Relaxed surfaces of BaBi3O4TeI (Pmn21)

Miller indices refer to the conventional cell with roughly a = 5.8 Å, b = 13.9 Å, c = 5.8 Å. A slab's termination, or an adsorbate's site, needn't be the most stable one. Unless it was free, the lattice is the bulk crystal's, which may come from another functional.

A (010) slab (2 Ba, 6 Bi, 2 I, 8 O and 2 Te atoms), relaxed in r2SCAN:
20
Lattice="5.8287 0 0 0 5.8698 0 0 0 29.4846" pbc="T T F"
I 0 2.905 8.165
Ba 2.914 2.935 10.11
Bi 0 5.868 10.561
O 1.449 1.299 11.548
O 4.379 1.299 11.548
O 1.362 4.439 11.601
O 4.466 4.439 11.601
Bi 2.914 0.15 12.755
Bi 0 3.167 12.806
Te 2.914 2.692 14.623
Te 0 5.627 14.861
Bi 2.914 0.232 16.678
Bi 0 3.085 16.729
O 1.552 1.504 17.884
O 4.277 1.504 17.884
O 1.465 4.234 17.937
O 4.364 4.234 17.937
Bi 2.914 2.933 18.924
Ba 0 0 19.374
I 2.914 5.84 21.319

A (010) slab (2 Ba, 6 Bi, 2 I, 8 O and 2 Te atoms), relaxed in r2SCAN:
20
Lattice="5.8287 0 0 0 5.8698 0 0 0 29.2234" pbc="T T F"
Te 0 5.669 8.029
Bi 0 3.274 9.704
Bi 2.914 0.04 9.84
O 1.562 4.257 10.939
O 4.267 4.257 10.939
O 1.603 1.47 10.987
O 4.226 1.47 10.987
Bi 2.914 2.829 12.012
Ba 0 0.034 12.407
I 2.914 0.015 14.633
I 0 2.95 14.59
Ba 2.914 2.969 16.816
Bi 0 5.764 17.211
O 1.311 4.405 18.237
O 4.517 4.405 18.237
O 1.353 1.322 18.284
O 4.476 1.322 18.284
Bi 0 2.975 19.383
Bi 2.914 0.339 19.52
Te 2.914 2.734 21.195
